Relaxed structures from a DFT study of a Ge vacancy near the interface of pseudomorphic Si0.75Ge0.25 on Si(001)

They can include metastable forms and reference structures, such as a clean host or a free molecule. Learned potentials proposed many of the starting structures, and made any amorphous part.

A periodic cell (Ge29Si210, charge -3, net moment 1 μB), relaxed in r2SCAN:
239
Lattice="12.174 0 0 0 12.174 0 0 0 32.9198" pbc="T T T"
Si 7.915 0.6 0.701
Si 11.564 1.855 0.706
Si 3.039 3.034 0.724
Si 6.68 4.288 0.702
Ge 10.342 5.475 0.728
Si 1.83 6.686 0.72
Si 5.471 7.927 0.716
Ge 9.123 9.136 0.724
Ge 0.63 10.312 0.704
Si 4.271 11.567 0.727
Ge 0.013 0.027 2.106
Si 3.661 1.216 2.096
Ge 7.31 2.445 2.099
Si 10.97 3.634 2.122
Si 2.409 4.854 2.077
Si 6.104 6.111 2.069
Si 9.748 7.31 2.134
Si 1.233 8.482 2.121
Si 4.86 9.74 2.1
Si 8.474 10.978 2.103
Si 1.867 0.611 3.486
Si 5.471 1.799 3.481
Si 9.163 3.034 3.495
Si 0.606 4.276 3.477
Ge 4.251 5.5 3.458
Si 7.906 6.716 3.454
Si 11.581 7.896 3.487
Si 3.045 9.136 3.481
Si 6.674 10.352 3.479
Ge 10.305 11.57 3.517
Si 7.297 8.52 4.818
Si 10.973 9.706 4.845
Si 2.469 10.97 4.842
Si 6.09 0.002 4.858
Si 9.72 1.248 4.913
Ge 1.212 2.434 4.889
Ge 4.874 3.629 4.899
Ge 8.531 4.886 4.87
Si 0.008 6.084 4.87
Si 3.615 7.323 4.864
Si 7.886 0.644 6.247
Si 1.826 6.68 6.247
Ge 5.481 7.888 6.24
Ge 9.137 9.092 6.232
Ge 0.621 10.361 6.236
Si 4.262 11.619 6.223
Si 11.536 1.828 6.292
Si 3.037 3.049 6.307
Si 6.714 4.251 6.289
Si 10.384 5.475 6.263
Si 3.65 1.222 7.647
Si 10.954 3.667 7.646
Si 2.414 4.869 7.648
Si 9.727 7.255 7.642
Si 1.207 8.494 7.608
Ge 4.882 9.797 7.635
Si 0.009 0.018 7.651
Si 7.321 2.443 7.654
Si 6.082 6.047 7.656
Ge 8.562 10.997 7.651
Si 1.806 0.685 9.015
Si 5.479 1.857 9
Si 9.166 2.987 9.031
Si 0.612 4.219 9.029
Si 4.249 5.434 9.01
Si 7.916 6.633 9.003
Ge 11.556 7.915 9.042
Ge 2.994 9.163 9.032
Si 6.727 10.371 9.027
Si 10.39 11.642 9.067
Ge 6.2 0.062 10.411
Si 0.928 2.35 10.435
Si 4.792 3.617 10.412
Si 8.5 4.809 10.368
Si 0.001 6.037 10.398
Ge 3.643 7.269 10.421
Ge 7.329 8.503 10.389
Si 10.969 9.798 10.42
Si 2.367 11.032 10.383
Si 10.071 1.335 10.469
Si 8.127 0.678 11.748
Si 2.875 3.016 11.707
Si 6.668 4.224 11.746
Ge 10.366 5.317 11.794
Si 1.776 6.693 11.8
Si 5.497 7.873 11.795
Si 9.169 9.131 11.789
Si 0.568 10.499 11.809
Ge 4.244 11.614 11.754
Ge 11.081 3.208 13.026
Si 12.084 0.233 13.107
Si 3.572 1.265 13.135
Si 7.365 2.439 13.125
Si 2.398 4.847 13.139
Si 6.091 6.045 13.146
Si 9.726 7.252 13.112
Si 1.209 8.595 13.098
Si 8.564 10.98 13.139
Ge 4.878 9.727 13.169
Si 1.779 0.584 14.492
Ge 5.475 1.832 14.484
Si 9.164 3.078 14.499
Si 0.572 4.21 14.47
Si 4.24 5.463 14.495
Si 7.914 6.686 14.508
Ge 11.55 7.943 14.493
Si 3.006 9.118 14.53
Si 6.745 10.37 14.521
Si 10.384 11.58 14.504
Ge 9.697 1.221 15.904
Ge 1.239 2.431 15.909
Si 4.875 3.677 15.897
Si 8.527 4.869 15.881
Ge 0.016 6.048 15.887
Si 3.647 7.291 15.873
Si 7.318 8.523 15.871
Si 10.941 9.776 15.901
Si 2.416 10.957 15.877
Si 6.077 12.158 15.898
Si 5.481 7.917 17.23
Si 4.245 11.554 17.247
Si 7.868 0.594 17.294
Si 11.555 1.826 17.291
Si 3.082 3.053 17.287
Si 6.704 4.274 17.251
Si 10.327 5.47 17.273
Si 1.854 6.693 17.276
Si 9.128 9.13 17.259
Si 0.603 10.353 17.258
Si 3.664 1.21 18.628
Si 7.291 2.443 18.63
Si 10.948 3.652 18.64
Si 2.448 4.871 18.643
Si 6.086 6.096 18.615
Si 9.738 7.305 18.626
Si 1.221 8.525 18.62
Si 4.866 9.733 18.613
Si 8.506 10.944 18.636
Si 12.17 12.171 18.636
Si 1.829 0.61 19.988
Si 5.477 1.826 20
Si 9.121 3.041 19.996
Si 0.609 4.265 19.992
Si 4.27 5.487 19.997
Si 7.909 6.7 19.988
Si 11.568 7.913 19.985
Si 3.044 9.133 19.987
Si 6.685 10.336 19.995
Si 10.341 11.559 19.991
Si 9.734 1.213 21.355
Si 1.217 2.436 21.352
Si 4.869 3.655 21.359
Si 8.515 4.871 21.353
Si 0 6.09 21.354
Si 3.652 7.31 21.357
Si 7.3 8.517 21.361
Si 10.955 9.735 21.353
Si 2.439 10.959 21.353
Si 6.088 12.17 21.356
Si 7.913 0.603 22.721
Si 11.564 1.826 22.714
Si 3.041 3.048 22.718
Si 6.695 4.26 22.722
Si 10.345 5.479 22.713
Si 1.825 6.7 22.718
Si 5.476 7.913 22.724
Si 9.13 9.128 22.719
Si 0.609 10.349 22.714
Si 4.261 11.567 22.719
Si -0.001 0.001 24.079
Si 3.651 1.22 24.08
Si 7.304 2.432 24.081
Si 10.954 3.652 24.078
Si 2.432 4.872 24.081
Si 6.084 6.086 24.084
Si 9.738 7.302 24.082
Si 1.216 8.525 24.081
Si 4.87 9.741 24.083
Si 8.523 10.954 24.085
Si 1.825 0.612 25.443
Si 5.477 1.826 25.444
Si 9.13 3.042 25.443
Si 0.606 4.264 25.444
Si 4.258 5.478 25.445
Si 7.913 6.694 25.446
Si 11.564 7.914 25.445
Si 3.042 9.134 25.444
Si 6.696 10.347 25.447
Si 10.349 11.567 25.446
Si 6.085 0 26.808
Si 9.74 1.218 26.81
Si 1.216 2.438 26.807
Si 4.868 3.651 26.806
Si 8.519 4.865 26.808
Si 12.172 6.088 26.809
Si 3.65 7.306 26.805
Si 7.306 8.52 26.808
Si 10.957 9.74 26.808
Si 2.434 10.961 26.806
Si 7.91 0.61 28.17
Si 11.567 1.831 28.173
Si 3.044 3.046 28.171
Si 6.692 4.258 28.171
Si 10.345 5.475 28.17
Si 1.826 6.699 28.169
Si 5.478 7.911 28.166
Si 9.13 9.133 28.172
Si 0.61 10.351 28.169
Si 4.258 11.568 28.172
Si 0.005 0.003 29.533
Si 3.652 1.222 29.537
Si 7.299 2.432 29.537
Si 10.956 3.654 29.542
Si 2.436 4.874 29.532
Si 6.079 6.084 29.532
Si 9.733 7.301 29.53
Si 1.221 8.526 29.533
Si 4.872 9.736 29.527
Si 8.521 10.96 29.536
Si 1.829 0.612 30.901
Si 5.474 1.829 30.908
Si 9.124 3.04 30.9
Si 0.615 4.266 30.899
Si 4.256 5.481 30.905
Si 7.903 6.697 30.89
Si 11.564 7.909 30.884
Si 3.053 9.127 30.896
Si 6.692 10.351 30.894
Si 10.352 11.575 30.893
Si 8.495 4.867 32.248
Si 7.276 8.516 32.25
Si 10.955 9.736 32.229
Si 9.743 1.219 32.27
Si 1.22 2.439 32.266
Si 4.857 3.654 32.273
Si 0.018 6.098 32.256
Si 3.649 7.306 32.275
Si 2.474 10.963 32.25
Si 6.087 12.172 32.267

A periodic cell (Ge29Si210, charge -4), relaxed in r2SCAN:
239
Lattice="12.174 0 0 0 12.174 0 0 0 32.9198" pbc="T T T"
Si 7.892 0.594 0.714
Si 11.545 1.85 0.712
Si 3.021 3.027 0.73
Si 6.659 4.279 0.713
Ge 10.326 5.468 0.732
Si 1.813 6.678 0.728
Si 5.451 7.917 0.729
Ge 9.1 9.134 0.74
Ge 0.612 10.307 0.712
Si 4.249 11.554 0.745
Ge 12.16 0.02 2.115
Si 3.632 1.208 2.107
Ge 7.278 2.435 2.117
Si 10.945 3.625 2.131
Si 2.382 4.841 2.086
Si 6.074 6.096 2.083
Si 9.725 7.299 2.141
Si 1.21 8.472 2.13
Si 4.828 9.719 2.123
Si 8.436 10.973 2.125
Si 1.839 0.602 3.498
Si 5.431 1.792 3.504
Si 9.137 3.023 3.505
Si 0.581 4.262 3.489
Ge 4.217 5.481 3.479
Si 7.881 6.702 3.458
Si 11.559 7.883 3.494
Si 3.014 9.107 3.511
Si 6.629 10.35 3.509
Ge 10.275 11.563 3.529
Si 7.265 8.501 4.822
Si 10.947 9.693 4.846
Si 2.445 10.958 4.849
Si 6.027 0 4.899
Si 9.689 1.239 4.929
Ge 1.177 2.42 4.909
Ge 4.816 3.61 4.935
Ge 8.499 4.872 4.879
Si 12.154 6.068 4.881
Si 3.563 7.279 4.907
Ge 5.45 7.864 6.243
Ge 9.11 9.072 6.227
Ge 0.602 10.342 6.23
Si 7.846 0.638 6.257
Si 11.503 1.813 6.314
Si 6.673 4.243 6.294
Si 10.357 5.462 6.266
Si 1.775 6.609 6.311
Si 4.188 11.63 6.283
Si 2.976 3.025 6.364
Si 9.698 7.24 7.642
Si 1.189 8.477 7.602
Ge 4.865 9.779 7.628
Ge 8.529 10.975 7.639
Si 7.247 2.433 7.66
Si 10.922 3.663 7.661
Si 6.028 6.024 7.669
Si 0 12.164 7.655
Si 3.519 1.212 7.756
Si 2.297 4.776 7.77
Si 5.413 1.846 9.019
Si 9.102 3.01 9.001
Si 4.194 5.389 9.031
Si 7.875 6.63 8.996
Ge 11.541 7.906 9.025
Ge 2.998 9.121 9.015
Si 6.706 10.362 9.02
Si 10.374 11.6 9.028
Si 1.646 0.687 9.183
Si 0.48 4.058 9.219
Si 10.101 1.351 10.35
Ge 6.231 0.071 10.396
Si 4.683 3.573 10.448
Si 8.447 4.82 10.37
Si 12.145 6.038 10.389
Ge 3.637 7.244 10.426
Ge 7.323 8.506 10.385
Si 10.99 9.786 10.41
Si 2.405 10.98 10.363
Si 0.433 2.098 10.912
Si 8.184 0.719 11.725
Si 6.607 4.222 11.742
Ge 4.277 11.612 11.749
Si 2.743 2.938 11.781
Ge 10.297 5.469 11.783
Si 1.777 6.639 11.796
Si 5.499 7.87 11.791
Si 9.168 9.18 11.768
Si 0.654 10.368 11.788
Si 0.148 0.207 12.897
Ge 11.15 3.462 12.918
Si 7.408 2.471 13.096
Si 6.106 6.057 13.147
Si 9.712 7.347 13.124
Si 1.259 8.52 13.107
Si 8.617 11.032 13.11
Si 3.645 1.26 13.154
Si 2.438 4.834 13.156
Ge 4.918 9.734 13.163
Si 9.247 3.11 14.413
Si 10.512 11.671 14.357
Si 1.855 0.559 14.48
Ge 5.548 1.84 14.484
Si 0.605 4.271 14.483
Si 4.273 5.476 14.502
Si 7.929 6.713 14.506
Ge 11.576 7.96 14.495
Si 3.051 9.113 14.527
Si 6.797 10.393 14.503
Ge 9.778 1.25 15.824
Si 8.585 4.881 15.837
Si 11.003 9.855 15.827
Ge 1.261 2.432 15.863
Si 4.918 3.684 15.887
Ge 0.042 6.082 15.911
Si 3.689 7.301 15.882
Si 7.352 8.551 15.865
Si 2.462 10.95 15.879
Si 6.13 12.166 15.892
Si 7.944 0.614 17.244
Si 6.758 4.284 17.222
Si 5.521 7.938 17.231
Si 9.189 9.179 17.208
Si 0.638 10.37 17.246
Si 4.29 11.565 17.238
Si 11.596 1.842 17.269
Si 3.107 3.058 17.256
Si 10.353 5.486 17.27
Si 1.891 6.715 17.282
Si 0.029 0.013 18.621
Si 3.693 1.222 18.608
Si 7.341 2.45 18.598
Si 10.98 3.663 18.626
Si 2.48 4.874 18.625
Si 6.132 6.105 18.594
Si 9.774 7.341 18.596
Si 1.249 8.543 18.618
Si 4.9 9.748 18.611
Si 8.554 10.968 18.609
Si 1.86 0.622 19.977
Si 5.517 1.837 19.971
Si 9.155 3.051 19.983
Si 0.64 4.273 19.98
Si 4.307 5.493 19.974
Si 7.947 6.725 19.967
Si 11.596 7.925 19.977
Si 3.073 9.149 19.981
Si 6.727 10.357 19.975
Si 10.377 11.572 19.981
Si 6.116 0.01 21.34
Si 9.76 1.222 21.347
Si 1.242 2.444 21.344
Si 4.901 3.661 21.339
Si 8.546 4.887 21.333
Si 0.024 6.097 21.344
Si 3.678 7.315 21.34
Si 7.327 8.534 21.346
Si 10.979 9.745 21.346
Si 2.462 10.971 21.348
Si 7.935 0.614 22.712
Si 11.588 1.834 22.708
Si 3.069 3.056 22.704
Si 6.722 4.273 22.705
Si 10.369 5.487 22.706
Si 1.85 6.707 22.707
Si 5.499 7.924 22.709
Si 9.152 9.138 22.712
Si 0.631 10.358 22.709
Si 4.287 11.579 22.709
Si 0.014 0.006 24.075
Si 3.668 1.227 24.072
Si 7.321 2.441 24.072
Si 10.97 3.657 24.073
Si 2.45 4.876 24.071
Si 6.101 6.093 24.073
Si 9.753 7.307 24.076
Si 1.232 8.528 24.074
Si 4.885 9.748 24.073
Si 8.536 10.96 24.079
Si 1.84 0.618 25.438
Si 5.492 1.834 25.438
Si 9.144 3.047 25.44
Si 0.621 4.269 25.438
Si 4.273 5.484 25.438
Si 7.926 6.699 25.441
Si 11.577 7.919 25.441
Si 3.056 9.14 25.438
Si 6.707 10.352 25.442
Si 10.361 11.572 25.443
Si 6.09 0.002 26.804
Si 9.744 1.22 26.809
Si 1.222 2.44 26.805
Si 4.874 3.655 26.803
Si 8.523 4.867 26.806
Si 0.003 6.089 26.806
Si 3.656 7.309 26.801
Si 7.31 8.522 26.806
Si 10.961 9.741 26.807
Si 2.439 10.963 26.804
Si 7.912 0.61 28.171
Si 11.569 1.832 28.173
Si 3.048 3.049 28.169
Si 6.695 4.259 28.173
Si 10.347 5.476 28.17
Si 1.829 6.702 28.169
Si 5.48 7.912 28.167
Si 9.132 9.134 28.173
Si 0.612 10.353 28.169
Si 4.261 11.57 28.172
Si 12.171 0.002 29.537
Si 3.646 1.22 29.538
Si 7.291 2.428 29.541
Si 10.949 3.651 29.545
Si 2.431 4.873 29.533
Si 6.074 6.082 29.535
Si 9.727 7.299 29.533
Si 1.213 8.525 29.536
Si 4.865 9.735 29.53
Si 8.514 10.958 29.541
Si 1.821 0.609 30.905
Si 5.465 1.823 30.915
Si 9.114 3.037 30.905
Si 0.607 4.264 30.902
Si 4.249 5.478 30.909
Si 7.895 6.694 30.897
Si 11.554 7.908 30.891
Si 3.044 9.126 30.901
Si 6.682 10.347 30.902
Si 10.342 11.573 30.9
Si 10.935 9.732 32.239
Si 9.722 1.213 32.279
Si 1.204 2.434 32.27
Si 4.84 3.647 32.279
Si 8.476 4.859 32.255
Si 0.003 6.092 32.26
Si 3.634 7.3 32.281
Si 7.259 8.509 32.26
Si 2.457 10.958 32.258
Si 6.067 12.162 32.279

A periodic cell (Ge29Si210, charge -4), relaxed in r2SCAN:
239
Lattice="12.174 0 0 0 12.174 0 0 0 32.9198" pbc="T T T"
Si 7.932 0.609 0.707
Si 11.581 1.863 0.712
Si 3.062 3.041 0.738
Si 6.701 4.303 0.72
Ge 10.36 5.481 0.737
Si 1.849 6.691 0.736
Si 5.489 7.939 0.73
Ge 9.137 9.145 0.732
Ge 0.645 10.321 0.709
Si 4.289 11.578 0.739
Ge 0.035 0.038 2.115
Si 3.692 1.227 2.116
Ge 7.337 2.454 2.109
Si 10.995 3.641 2.132
Si 2.441 4.861 2.097
Si 6.135 6.133 2.092
Si 9.769 7.32 2.143
Si 1.252 8.495 2.13
Si 4.888 9.755 2.116
Si 8.497 10.992 2.113
Si 1.891 0.623 3.496
Si 5.508 1.807 3.505
Si 9.19 3.042 3.507
Si 0.634 4.283 3.489
Ge 4.291 5.503 3.485
Si 7.937 6.745 3.485
Si 11.6 7.909 3.495
Si 3.068 9.15 3.487
Si 6.705 10.375 3.501
Ge 10.328 11.585 3.53
Si 2.5 10.984 4.849
Si 6.144 0.023 4.898
Si 9.753 1.262 4.935
Ge 1.24 2.442 4.908
Ge 4.932 3.632 4.938
Ge 8.553 4.896 4.878
Si 0.029 6.094 4.874
Si 3.644 7.339 4.87
Si 7.346 8.563 4.857
Si 10.996 9.721 4.857
Si 1.85 6.693 6.244
Ge 5.513 7.908 6.242
Ge 0.648 10.374 6.237
Si 4.298 11.63 6.229
Si 7.943 0.674 6.308
Si 11.564 1.843 6.319
Si 3.074 3.054 6.319
Si 6.783 4.239 6.347
Si 10.402 5.485 6.262
Ge 9.183 9.164 6.3
Si 2.441 4.883 7.643
Si 6.101 6.061 7.65
Si 9.739 7.264 7.636
Si 1.234 8.507 7.602
Ge 4.935 9.818 7.643
Si 0.04 0.02 7.668
Si 3.718 1.234 7.659
Si 10.95 3.684 7.663
Si 7.456 2.462 7.763
Ge 8.672 11.093 7.778
Si 1.863 0.66 8.992
Si 5.55 1.865 9.015
Si 0.621 4.245 9
Si 4.27 5.44 9.001
Si 7.917 6.656 8.994
Ge 11.572 7.912 9.017
Ge 3.033 9.165 9.019
Si 6.776 10.407 9.049
Si 9.331 2.942 9.217
Si 10.531 11.775 9.258
Si 0.913 2.333 10.347
Si 8.472 4.828 10.343
Ge 6.307 0.101 10.447
Si 4.775 3.609 10.396
Si 12.165 6.047 10.383
Ge 3.65 7.264 10.412
Ge 7.334 8.517 10.391
Si 10.997 9.774 10.408
Si 2.412 11.014 10.384
Si 10.631 1.461 11.006
Si 2.841 2.98 11.685
Si 6.644 4.223 11.74
Ge 4.299 11.614 11.746
Si 8.261 0.733 11.816
Ge 10.284 5.476 11.759
Si 1.78 6.654 11.778
Si 5.496 7.872 11.789
Si 9.161 9.184 11.784
Si 0.623 10.356 11.791
Si 11.96 0.074 12.914
Ge 10.841 3.386 12.906
Si 3.525 1.232 13.11
Si 7.294 2.428 13.13
Si 2.368 4.806 13.105
Si 6.059 6.036 13.137
Si 9.676 7.333 13.124
Si 1.221 8.51 13.108
Ge 4.859 9.712 13.167
Si 8.511 10.986 13.16
Si 1.655 0.555 14.362
Si 0.497 4.149 14.363
Ge 5.407 1.82 14.48
Si 9.071 3.089 14.501
Si 4.201 5.444 14.48
Si 7.874 6.691 14.504
Ge 11.528 7.932 14.493
Si 2.989 9.094 14.528
Si 6.705 10.349 14.531
Si 10.358 11.529 14.484
Ge 1.166 2.388 15.829
Ge 12.136 5.99 15.829
Si 2.343 10.959 15.811
Ge 9.68 1.207 15.855
Si 4.827 3.665 15.889
Si 8.481 4.878 15.887
Si 3.617 7.268 15.868
Si 7.276 8.509 15.881
Si 10.918 9.757 15.907
Si 6.032 12.148 15.886
Si 3.011 3.032 17.236
Si 6.658 4.263 17.246
Si 1.804 6.654 17.236
Si 5.442 7.896 17.233
Si 0.576 10.341 17.247
Si 4.18 11.547 17.204
Si 7.843 0.587 17.259
Si 11.516 1.81 17.266
Si 10.294 5.454 17.263
Si 9.097 9.115 17.253
Si 3.614 1.2 18.593
Si 7.264 2.428 18.609
Si 10.918 3.635 18.625
Si 2.403 4.845 18.615
Si 6.052 6.08 18.615
Si 9.712 7.292 18.618
Si 1.187 8.497 18.591
Si 4.815 9.728 18.585
Si 8.475 10.94 18.616
Si 12.138 12.161 18.619
Si 1.796 0.6 19.974
Si 5.439 1.813 19.968
Si 9.092 3.027 19.983
Si 0.576 4.25 19.982
Si 4.229 5.465 19.979
Si 7.882 6.685 19.979
Si 11.542 7.903 19.974
Si 3.008 9.111 19.965
Si 6.646 10.331 19.967
Si 10.31 11.55 19.977
Si 9.71 1.204 21.345
Si 1.193 2.425 21.344
Si 4.842 3.639 21.341
Si 8.494 4.859 21.344
Si 12.15 6.08 21.345
Si 3.624 7.294 21.341
Si 7.272 8.513 21.34
Si 10.931 9.728 21.341
Si 2.408 10.943 21.334
Si 6.057 12.162 21.335
Si 7.885 0.595 22.705
Si 11.541 1.817 22.707
Si 3.019 3.037 22.709
Si 6.671 4.248 22.708
Si 10.324 5.471 22.707
Si 1.803 6.691 22.71
Si 5.453 7.902 22.707
Si 9.105 9.121 22.705
Si 0.585 10.342 22.705
Si 4.235 11.555 22.703
Si 3.634 1.21 24.07
Si 7.287 2.424 24.072
Si 10.94 3.647 24.073
Si 2.418 4.865 24.073
Si 6.069 6.078 24.072
Si 9.721 7.298 24.073
Si 1.2 8.519 24.074
Si 4.853 9.733 24.07
Si 8.505 10.949 24.073
Si 12.157 12.169 24.074
Si 1.812 0.607 25.439
Si 5.463 1.819 25.437
Si 9.116 3.036 25.438
Si 0.595 4.259 25.44
Si 4.247 5.473 25.439
Si 7.899 6.688 25.439
Si 11.55 7.91 25.44
Si 3.03 9.129 25.438
Si 6.681 10.341 25.438
Si 10.334 11.562 25.44
Si 9.734 1.216 26.807
Si 1.212 2.437 26.806
Si 4.863 3.648 26.802
Si 8.514 4.863 26.804
Si 12.167 6.086 26.806
Si 3.646 7.304 26.801
Si 7.299 8.517 26.804
Si 10.95 9.739 26.805
Si 2.43 10.958 26.805
Si 6.079 12.17 26.803
Si 7.907 0.608 28.169
Si 11.564 1.83 28.172
Si 3.042 3.047 28.171
Si 6.689 4.256 28.17
Si 10.343 5.473 28.169
Si 1.824 6.699 28.17
Si 5.475 7.91 28.166
Si 9.127 9.131 28.17
Si 0.607 10.35 28.169
Si 4.256 11.568 28.174
Si 0.01 0.006 29.535
Si 3.659 1.227 29.541
Si 7.304 2.433 29.538
Si 10.962 3.656 29.545
Si 2.442 4.877 29.537
Si 6.084 6.085 29.534
Si 9.739 7.302 29.531
Si 1.226 8.528 29.537
Si 4.875 9.738 29.53
Si 8.525 10.961 29.537
Si 1.838 0.616 30.906
Si 5.483 1.836 30.916
Si 9.131 3.044 30.903
Si 0.624 4.268 30.906
Si 4.265 5.486 30.913
Si 7.911 6.7 30.895
Si 11.572 7.91 30.89
Si 3.06 9.132 30.904
Si 6.698 10.355 30.898
Si 10.358 11.578 30.896
Si 10.968 9.742 32.234
Si 6.102 0.005 32.273
Si 9.758 1.225 32.273
Si 1.239 2.445 32.275
Si 4.876 3.665 32.286
Si 8.51 4.872 32.255
Si 0.036 6.103 32.265
Si 3.665 7.314 32.286
Si 7.29 8.522 32.256
Si 2.49 10.971 32.258

A periodic cell (Ge29Si210, charge -4), relaxed in r2SCAN:
239
Lattice="12.174 0 0 0 12.174 0 0 0 32.9198" pbc="T T T"
Si 7.925 0.58 0.689
Si 11.569 1.84 0.703
Si 3.041 3.018 0.72
Si 6.683 4.277 0.699
Ge 10.344 5.464 0.729
Si 1.824 6.679 0.716
Si 5.468 7.911 0.705
Ge 9.121 9.123 0.719
Ge 0.632 10.296 0.698
Si 4.274 11.556 0.712
Ge 0.017 0.007 2.101
Si 3.661 1.194 2.088
Ge 7.322 2.423 2.079
Si 10.973 3.617 2.118
Si 2.403 4.84 2.061
Si 6.111 6.101 2.064
Si 9.752 7.303 2.134
Si 1.234 8.472 2.125
Si 4.856 9.726 2.079
Si 8.472 10.96 2.101
Ge 4.245 5.49 3.432
Si 1.872 0.581 3.486
Si 5.487 1.764 3.452
Si 9.166 3.007 3.486
Si 0.611 4.254 3.471
Si 7.916 6.704 3.456
Si 11.583 7.885 3.494
Si 3.052 9.14 3.473
Si 6.663 10.318 3.464
Ge 10.311 11.543 3.511
Ge 4.878 3.602 4.835
Si 3.643 7.327 4.836
Si 7.312 8.509 4.825
Si 6.065 12.128 4.839
Si 9.716 1.213 4.902
Ge 1.212 2.405 4.88
Ge 8.54 4.862 4.857
Si 0.016 6.062 4.862
Si 10.98 9.694 4.864
Si 2.463 10.95 4.869
Si 7.869 0.571 6.201
Si 6.688 4.239 6.235
Si 1.854 6.695 6.197
Ge 5.504 7.861 6.243
Si 11.531 1.79 6.28
Si 3.072 3.005 6.255
Si 10.398 5.432 6.256
Ge 9.149 9.082 6.256
Ge 0.616 10.342 6.283
Si 4.253 11.6 6.254
Si 7.221 2.375 7.519
Si 2.529 4.879 7.512
Si 10.966 3.613 7.639
Si 9.746 7.216 7.63
Si 1.209 8.448 7.627
Ge 4.902 9.762 7.643
Si 12.156 0.013 7.702
Si 3.602 1.21 7.684
Si 6.133 6.019 7.662
Ge 8.573 10.991 7.692
Si 9.026 2.897 8.866
Si 0.759 4.257 8.855
Si 5.464 1.83 8.989
Si 4.284 5.432 8.985
Si 7.989 6.544 9.02
Ge 3.001 9.148 9.029
Si 1.75 0.7 9.093
Ge 11.556 7.819 9.063
Si 6.746 10.311 9.055
Si 10.389 11.63 9.16
Si 8.613 4.665 10.322
Ge 6.142 0.01 10.402
Si 1.095 2.569 10.443
Si 4.873 3.636 10.397
Si 0.015 5.874 10.354
Ge 3.642 7.249 10.417
Ge 7.37 8.413 10.404
Si 10.972 9.705 10.447
Si 2.338 10.998 10.395
Si 9.816 1.368 10.481
Ge 10.9 3.797 11.092
Si 3.002 3.076 11.735
Si 6.752 4.213 11.718
Si 8.018 0.576 11.784
Si 1.754 6.649 11.767
Si 5.508 7.837 11.794
Si 9.233 8.907 11.836
Si 0.57 10.413 11.823
Ge 4.208 11.587 11.761
Si 12.065 0.242 12.9
Si 3.569 1.262 13.133
Si 7.332 2.413 13.127
Si 1.213 8.533 13.105
Si 8.592 10.852 13.14
Si 2.43 4.883 13.152
Si 6.125 6.02 13.15
Ge 4.88 9.701 13.165
Si 9.829 6.984 13.28
Ge 10.667 4.503 13.36
Si 1.704 0.594 14.396
Si 10.424 11.613 14.414
Ge 5.452 1.841 14.505
Si 9.051 3.179 14.546
Si 0.588 4.379 14.531
Si 4.262 5.486 14.514
Si 3.002 9.116 14.529
Si 6.742 10.359 14.525
Si 7.892 6.685 14.578
Ge 11.573 7.972 14.567
Ge 9.729 1.259 15.83
Ge 1.165 2.444 15.839
Si 2.391 10.996 15.83
Si 4.848 3.689 15.914
Si 3.662 7.316 15.896
Si 7.308 8.543 15.9
Si 10.942 9.848 15.894
Si 6.077 12.163 15.89
Si 8.43 4.896 15.995
Ge 0.066 6.145 16.021
Si 7.883 0.633 17.248
Si 3.021 3.071 17.249
Si 4.223 11.575 17.22
Si 11.535 1.852 17.283
Si 6.629 4.285 17.334
Si 10.313 5.492 17.301
Si 5.478 7.942 17.261
Si 9.137 9.165 17.252
Si 0.608 10.388 17.253
Si 1.906 6.749 17.361
Si 12.165 0.025 18.629
Si 3.635 1.232 18.6
Si 7.278 2.44 18.642
Si 9.73 7.339 18.635
Si 4.846 9.769 18.614
Si 8.508 10.984 18.616
Si 10.934 3.669 18.651
Si 2.443 4.875 18.661
Si 6.056 6.128 18.662
Si 1.227 8.582 18.653
Si 1.819 0.633 19.987
Si 5.453 1.831 19.992
Si 9.108 3.053 20.003
Si 0.597 4.28 20.002
Si 4.25 5.497 20.03
Si 7.903 6.726 20.001
Si 11.564 7.939 19.992
Si 3.044 9.172 20.015
Si 6.68 10.372 19.978
Si 10.337 11.583 19.986
Si 6.072 0.011 21.357
Si 9.728 1.228 21.359
Si 1.211 2.452 21.358
Si 4.866 3.66 21.367
Si 8.508 4.888 21.356
Si 12.166 6.11 21.358
Si 3.634 7.331 21.371
Si 7.288 8.55 21.356
Si 10.945 9.759 21.355
Si 2.43 10.992 21.368
Si 7.902 0.617 22.718
Si 11.558 1.838 22.718
Si 3.035 3.058 22.724
Si 6.692 4.27 22.725
Si 10.339 5.492 22.716
Si 1.813 6.715 22.728
Si 5.469 7.93 22.724
Si 9.12 9.148 22.718
Si 0.6 10.367 22.719
Si 4.255 11.584 22.731
Si 12.165 0.014 24.084
Si 3.646 1.234 24.09
Si 7.3 2.442 24.085
Si 10.95 3.664 24.08
Si 2.426 4.883 24.084
Si 6.079 6.099 24.082
Si 9.728 7.317 24.078
Si 1.205 8.54 24.086
Si 4.86 9.752 24.087
Si 8.512 10.969 24.086
Si 1.819 0.619 25.446
Si 5.475 1.835 25.449
Si 9.127 3.049 25.445
Si 0.602 4.27 25.445
Si 4.255 5.486 25.444
Si 7.908 6.701 25.445
Si 11.554 7.922 25.445
Si 3.035 9.14 25.447
Si 6.688 10.355 25.448
Si 10.341 11.575 25.448
Si 6.08 0.006 26.809
Si 9.736 1.225 26.811
Si 1.212 2.444 26.808
Si 4.866 3.659 26.808
Si 8.515 4.872 26.806
Si 12.165 6.094 26.806
Si 3.645 7.31 26.805
Si 7.3 8.525 26.807
Si 10.949 9.746 26.807
Si 2.429 10.966 26.808
Si 7.908 0.611 28.17
Si 11.564 1.832 28.173
Si 3.042 3.046 28.169
Si 6.691 4.26 28.171
Si 10.342 5.475 28.168
Si 1.821 6.699 28.167
Si 5.475 7.91 28.166
Si 9.126 9.133 28.17
Si 0.606 10.35 28.167
Si 4.256 11.569 28.173
Si 0.004 0.002 29.529
Si 3.651 1.222 29.536
Si 7.299 2.433 29.535
Si 10.954 3.653 29.541
Si 2.431 4.871 29.529
Si 6.076 6.082 29.532
Si 9.729 7.299 29.526
Si 1.216 8.523 29.53
Si 4.869 9.734 29.524
Si 8.52 10.959 29.534
Si 1.828 0.605 30.897
Si 5.477 1.825 30.904
Si 9.126 3.035 30.899
Si 0.614 4.26 30.899
Si 4.252 5.472 30.901
Si 7.902 6.691 30.889
Si 11.56 7.902 30.881
Si 3.051 9.119 30.891
Si 6.691 10.344 30.889
Si 10.354 11.567 30.889
Si 8.496 4.86 32.246
Si 7.274 8.509 32.245
Si 10.953 9.728 32.225
Si 2.473 10.953 32.243
Si 9.749 1.209 32.263
Si 1.221 2.43 32.261
Si 4.857 3.647 32.271
Si 0.014 6.092 32.252
Si 3.644 7.294 32.269
Si 6.091 12.166 32.258
